Relaxed point defects in CdAlSeSb (I212121)

Each is one defect in a periodic cell, named by the atoms that it adds and removes. Nearby atoms may have rearranged, and its site needn't be the most stable one. Unless it was free, the lattice is the bulk crystal's, which may come from another functional.

Se in place of one Sb atom (Al32Cd32Sb31Se33, charge +1), relaxed in r2SCAN:
128
Lattice="0 -12.5598 -11.5216 0 12.5598 -11.5216 12.8275 0 -11.5216" pbc="T T T"
Cd 12.804 -1.614 -30.122
Cd 12.815 4.716 -30.116
Sb 11.233 0.187 -28.78
Cd 9.615 -1.591 -27.458
Al 6.393 1.554 -27.248
Al 12.822 1.562 -27.226
Al 12.824 7.851 -27.237
Se 11.485 -3.175 -25.906
Se 7.73 -0.006 -25.916
Se 11.476 3.136 -25.914
Al 6.388 -1.569 -24.583
Al 12.819 -1.58 -24.583
Al 12.824 4.707 -24.584
Cd 9.634 -4.743 -24.398
Cd 3.21 1.553 -24.433
Cd 9.612 1.564 -24.41
Cd 9.62 7.854 -24.403
Sb 8.021 -2.952 -23.053
Sb 8.022 3.346 -23.056
Sb 11.256 -6.503 -23.01
Sb 4.786 -0.177 -23.009
Sb 11.197 -0.211 -23.049
Sb 11.207 6.078 -23.047
Cd 12.807 -11.003 -21.669
Cd 6.402 -4.709 -21.709
Cd 12.8 -4.664 -21.69
Cd 6.452 1.564 -21.699
Cd 12.822 1.559 -21.721
Cd 12.822 7.847 -21.71
Al 3.138 4.685 -21.559
Al 9.641 -7.864 -21.474
Al 3.173 -1.557 -21.479
Al 9.607 -1.576 -21.489
Al 9.611 4.712 -21.489
Al 9.636 10.991 -21.479
Se 11.004 -9.435 -20.15
Se 8.292 -6.291 -20.169
Se 4.523 -3.118 -20.16
Se 1.809 0.033 -20.166
Se 8.276 -0.006 -20.15
Se 4.466 3.132 -20.232
Se 10.954 3.137 -20.172
Se 8.271 6.277 -20.157
Se 10.966 9.412 -20.153
Se 10.952 -3.133 -20.149
Al 9.625 -11.01 -18.808
Al 3.198 -4.708 -18.828
Al 9.612 -4.713 -18.822
Al 3.175 1.584 -18.826
Al 9.628 1.567 -18.823
Al 9.623 7.839 -18.813
Cd 6.42 -7.861 -18.661
Cd 6.401 4.698 -18.653
Cd 12.823 4.701 -18.671
Cd 6.404 -1.571 -18.641
Cd 6.414 10.972 -18.649
Sb 7.997 -9.627 -17.277
Sb 4.838 -6.072 -17.309
Sb 11.214 -6.073 -17.26
Sb 7.997 -3.341 -17.282
Sb 4.806 0.212 -17.302
Sb 11.245 0.211 -17.265
Sb 1.581 2.938 -17.259
Sb 7.996 2.927 -17.284
Sb 4.808 6.462 -17.287
Sb 11.245 6.461 -17.274
Sb 7.999 9.205 -17.278
Sb 1.593 -3.371 -17.243
Cd 3.211 -7.843 -16.002
Cd 3.198 -1.556 -15.95
Cd 9.618 -1.568 -15.957
Cd 9.609 -7.86 -15.932
Cd 3.203 4.701 -15.925
Cd 9.612 4.703 -15.945
Al 0.005 -4.76 -15.683
Al 6.409 -4.712 -15.721
Al 6.393 1.569 -15.722
Al 6.402 7.837 -15.724
Se 5.014 -9.429 -14.397
Se 7.732 -6.289 -14.388
Se 5.07 -3.131 -14.406
Se 11.497 -3.117 -14.398
Se 1.336 -0.01 -14.389
Se 7.746 -0.005 -14.408
Se 5.068 3.139 -14.384
Se 1.341 6.281 -14.395
Se 7.753 6.274 -14.395
Se 5.058 9.415 -14.402
Se 1.385 -6.341 -14.347
Se 11.555 3.134 -14.326
Al 6.387 -7.862 -13.069
Al 6.415 -1.572 -13.055
Al 6.413 4.71 -13.052
Al 0.061 -7.882 -12.987
Cd 3.229 -4.669 -12.895
Cd 3.204 1.56 -12.874
Cd 9.576 1.561 -12.894
Cd 3.203 7.846 -12.887
Sb 11.216 -0.18 -11.551
Se 1.607 -9.202 -11.511
Sb 4.758 -6.498 -11.545
Sb 1.614 -2.939 -11.52
Sb 8.025 -2.947 -11.509
Sb 4.801 -0.207 -11.512
Sb 1.613 3.338 -11.521
Sb 8.033 3.345 -11.508
Sb 4.789 6.078 -11.518
Sb 1.612 9.619 -11.523
Cd 6.398 -4.737 -10.177
Cd 6.414 1.568 -10.181
Al 3.209 -1.58 -9.958
Al 3.201 4.707 -9.959
Se 1.817 -6.335 -8.684
Se 4.542 -3.173 -8.644
Se 1.862 -0.009 -8.644
Se 8.29 -0.007 -8.636
Se 4.549 3.136 -8.64
Se 1.854 6.283 -8.641
Al 3.193 -4.755 -7.331
Al 3.202 1.563 -7.316
Cd 0.001 -1.558 -7.123
Sb 1.575 -3.369 -5.795
Sb 4.818 0.19 -5.78
Sb 1.589 2.938 -5.783
Cd 3.222 -1.613 -4.472
Al 0.019 1.585 -4.198
Se 1.383 0.033 -2.868
Al 0.021 -1.56 -1.546

Cd in place of one Al atom (Al31Cd33Sb32Se32, charge -1), relaxed in r2SCAN:
128
Lattice="0 -12.5598 -11.5216 0 12.5598 -11.5216 12.8275 0 -11.5216" pbc="T T T"
Cd 12.784 -1.614 -30.164
Sb 11.175 0.146 -28.873
Cd 9.617 -1.578 -27.471
Al 6.424 1.578 -27.23
Cd 12.824 1.564 -27.241
Al 12.813 7.849 -27.245
Se 11.501 -3.147 -25.897
Se 7.768 0.01 -25.9
Se 11.337 3.286 -25.811
Al 12.821 -7.861 -24.553
Al 6.422 -1.563 -24.583
Al 12.76 4.753 -24.545
Cd 9.627 -4.701 -24.396
Cd 3.2 1.572 -24.362
Cd 9.659 1.605 -24.377
Cd 9.617 7.842 -24.387
Sb 11.191 -6.493 -23.025
Sb 8.03 -2.935 -23.032
Sb 4.804 -0.211 -23.033
Sb 11.227 -0.214 -23.049
Sb 8.024 3.334 -23.013
Sb 11.21 6.13 -22.959
Cd 6.407 -4.71 -21.701
Cd 12.803 -4.747 -21.653
Cd 6.426 1.551 -21.696
Cd 12.823 1.571 -21.706
Cd 12.825 -11.004 -21.629
Al 9.599 -7.861 -21.469
Al 3.212 -1.567 -21.466
Al 9.629 -1.559 -21.483
Al 3.224 4.703 -21.478
Al 9.605 4.716 -21.462
Al 9.59 10.984 -21.479
Se 4.604 3.136 -20.185
Se 10.918 9.395 -20.161
Se 10.928 -9.434 -20.145
Se 8.262 -6.274 -20.15
Se 4.551 -3.151 -20.146
Se 10.954 -3.134 -20.144
Se 1.881 -0.003 -20.135
Se 8.28 -0.003 -20.142
Se 10.955 3.142 -20.143
Se 8.247 6.271 -20.134
Al 9.575 -11.034 -18.834
Al 3.205 -4.716 -18.804
Al 9.611 -4.705 -18.812
Al 3.236 1.604 -18.835
Al 9.612 1.575 -18.806
Al 9.595 7.838 -18.806
Cd 0.019 4.732 -18.66
Cd 6.41 -7.859 -18.619
Cd 6.401 -1.562 -18.614
Cd 12.825 -1.569 -18.629
Cd 6.398 4.705 -18.621
Cd 12.817 4.713 -18.623
Cd 6.419 10.992 -18.619
Sb 1.636 2.988 -17.356
Sb 8.012 -9.616 -17.272
Sb 4.823 -6.083 -17.263
Sb 11.227 -6.078 -17.293
Sb 1.591 -3.348 -17.278
Sb 7.993 -3.342 -17.267
Sb 4.797 0.191 -17.267
Sb 11.231 0.202 -17.266
Sb 7.99 2.931 -17.26
Sb 4.828 6.497 -17.263
Sb 11.224 6.479 -17.261
Sb 7.993 9.207 -17.258
Cd 3.19 4.725 -15.97
Cd 3.208 -7.856 -15.923
Cd 9.644 -7.859 -15.911
Cd 3.17 -1.565 -15.895
Cd 9.606 -1.568 -15.928
Cd 9.607 4.704 -15.928
Al 0.004 -4.716 -15.71
Al 6.409 -4.712 -15.701
Al 6.39 1.558 -15.712
Al 12.823 1.567 -15.704
Al 6.409 7.85 -15.707
Se 5.066 -9.425 -14.371
Se 1.341 -6.296 -14.375
Se 7.76 -6.286 -14.389
Se 5.058 -3.141 -14.385
Se 11.476 -3.134 -14.385
Se 7.748 0 -14.375
Se 5.048 3.133 -14.39
Se 11.476 3.133 -14.374
Se 1.315 6.285 -14.384
Se 7.748 6.279 -14.378
Se 5.066 9.42 -14.38
Se 1.483 -0.146 -14.277
Al 6.39 4.702 -13.065
Al 6.426 -7.858 -13.048
Al 0.055 -1.614 -13.016
Al 6.393 -1.567 -13.047
Al 12.818 -1.569 -13.038
Cd 3.199 -4.708 -12.858
Cd 3.172 1.552 -12.857
Cd 3.187 7.838 -12.879
Cd 9.612 1.564 -12.843
Sb 1.599 -9.231 -11.479
Sb 4.799 -6.488 -11.527
Sb 8.016 -2.944 -11.527
Sb 4.792 -0.196 -11.497
Sb 11.21 -0.201 -11.486
Sb 8.007 3.346 -11.516
Sb 1.588 3.357 -11.53
Sb 4.786 6.076 -11.512
Sb 1.624 9.628 -11.507
Sb 1.606 -2.994 -11.433
Cd 6.406 -4.716 -10.179
Cd 6.39 1.583 -10.176
Cd 0.015 7.879 -10.134
Al 3.185 4.703 -9.962
Al 3.213 -1.576 -9.943
Se 8.212 -0.005 -8.667
Se 1.903 -6.262 -8.64
Se 4.575 -3.13 -8.617
Se 1.864 0 -8.624
Se 4.535 3.143 -8.625
Se 1.861 6.275 -8.618
Al 3.224 -4.697 -7.292
Al 3.206 1.566 -7.285
Sb 1.591 -3.34 -5.751
Sb 4.826 0.207 -5.739
Sb 1.585 2.936 -5.745
Cd 3.207 -1.569 -4.411
Se 1.339 -0.002 -2.853

Sb in place of one Se atom (Al32Cd32Sb33Se31, charge -1), relaxed in r2SCAN:
128
Lattice="0 -12.5598 -11.5216 0 12.5598 -11.5216 12.8275 0 -11.5216" pbc="T T T"
Sb 11.219 0.177 -28.751
Cd 9.61 -1.577 -27.434
Al 12.807 7.848 -27.25
Al 6.41 1.574 -27.244
Al 12.81 1.573 -27.234
Se 11.473 -3.15 -25.905
Se 7.76 0.008 -25.924
Se 11.464 3.145 -25.904
Al 12.824 -7.847 -24.598
Al 6.422 -1.565 -24.604
Al 12.816 -1.569 -24.582
Al 12.808 4.712 -24.579
Cd 9.613 -4.717 -24.38
Cd 3.185 1.559 -24.365
Cd 9.609 1.574 -24.404
Cd 9.618 7.854 -24.396
Sb 4.793 -0.239 -23.074
Sb 11.202 -6.498 -23.037
Sb 8.014 -2.944 -23.038
Sb 11.196 -0.202 -23.04
Sb 8.007 3.33 -23.034
Sb 11.205 6.082 -23.031
Cd 6.405 -4.716 -21.683
Cd 12.821 -4.723 -21.709
Cd 6.362 1.556 -21.717
Cd 12.818 1.572 -21.714
Al 9.629 -7.864 -21.458
Al 3.217 -1.644 -21.531
Al 9.603 -1.572 -21.481
Al 3.188 4.701 -21.509
Al 9.606 4.705 -21.491
Al 9.65 11.004 -21.509
Se 10.976 -9.435 -20.152
Se 8.273 -6.282 -20.153
Se 4.571 -3.194 -20.162
Se 10.957 -3.143 -20.16
Sb 1.746 0.003 -20.16
Se 8.255 0 -20.16
Se 10.956 3.139 -20.159
Se 4.567 3.184 -20.159
Se 8.27 6.283 -20.166
Se 10.977 9.427 -20.169
Al 9.627 7.862 -18.851
Al 9.646 -11.004 -18.799
Al 3.192 -4.706 -18.802
Al 9.608 -4.707 -18.819
Al 3.215 1.644 -18.769
Al 9.602 1.57 -18.829
Cd 0.015 -1.541 -18.653
Cd 6.404 4.711 -18.671
Cd 6.407 -7.847 -18.624
Cd 6.363 -1.56 -18.631
Cd 12.818 -1.573 -18.632
Cd 0.007 4.679 -18.62
Cd 12.821 4.721 -18.637
Cd 6.428 10.997 -18.646
Sb 8.001 -9.627 -17.288
Sb 4.809 -6.087 -17.265
Sb 11.23 -6.083 -17.294
Sb 1.56 -3.353 -17.264
Sb 7.984 -3.334 -17.29
Sb 4.824 0.236 -17.253
Sb 11.219 0.201 -17.285
Sb 7.989 2.942 -17.289
Sb 4.826 6.479 -17.283
Sb 11.231 6.498 -17.29
Sb 8.017 9.22 -17.294
Sb 1.607 2.982 -17.192
Cd 3.187 -1.561 -15.983
Cd 9.614 4.716 -15.969
Cd 3.196 -7.859 -15.925
Cd 9.618 -7.856 -15.949
Cd 9.609 -1.577 -15.942
Cd 3.219 4.742 -15.886
Al -0.001 -4.714 -15.712
Al 6.409 -4.712 -15.721
Al 6.425 1.563 -15.704
Al 12.815 1.568 -15.728
Al 6.425 7.849 -15.741
Se 5.061 -9.428 -14.387
Se 1.335 -6.283 -14.399
Se 7.76 -6.283 -14.398
Se 5.063 -3.132 -14.408
Se 11.464 -3.142 -14.412
Se 1.332 -0.002 -14.39
Se 7.761 -0.015 -14.394
Se 5.086 3.143 -14.38
Se 11.472 3.152 -14.415
Se 1.308 6.279 -14.398
Se 7.761 6.278 -14.4
Se 5.085 9.417 -14.417
Al 6.408 -7.851 -13.066
Al 6.412 -1.577 -13.064
Al 12.814 -1.572 -13.076
Al 6.425 4.71 -13.048
Cd 3.197 -4.706 -12.897
Cd 3.199 1.568 -12.887
Cd 9.609 1.576 -12.913
Cd 3.216 7.82 -12.934
Sb 11.198 -0.177 -11.576
Sb 1.632 9.583 -11.605
Sb 1.579 -9.212 -11.542
Sb 4.785 -6.479 -11.537
Sb 1.607 -2.941 -11.52
Sb 8.028 -2.935 -11.514
Sb 4.796 -0.201 -11.522
Sb 1.613 3.346 -11.524
Sb 8.042 3.341 -11.512
Sb 4.798 6.078 -11.524
Cd 0.019 -11.025 -10.173
Cd 6.406 -4.715 -10.201
Cd 6.428 1.561 -10.181
Cd 0.009 7.877 -10.205
Al 3.203 -1.572 -9.965
Al 3.202 4.715 -9.962
Se 1.855 -6.287 -8.639
Se 4.547 -3.142 -8.636
Se 1.856 0.001 -8.638
Se 8.299 0.001 -8.639
Se 4.548 3.136 -8.64
Se 1.856 6.286 -8.637
Al 3.201 -4.718 -7.305
Al 3.203 1.57 -7.301
Sb 1.586 -3.348 -5.759
Sb 4.822 0.198 -5.761
Sb 1.582 2.938 -5.762
Cd 3.2 -1.572 -4.418
Se 1.334 -0.002 -2.889
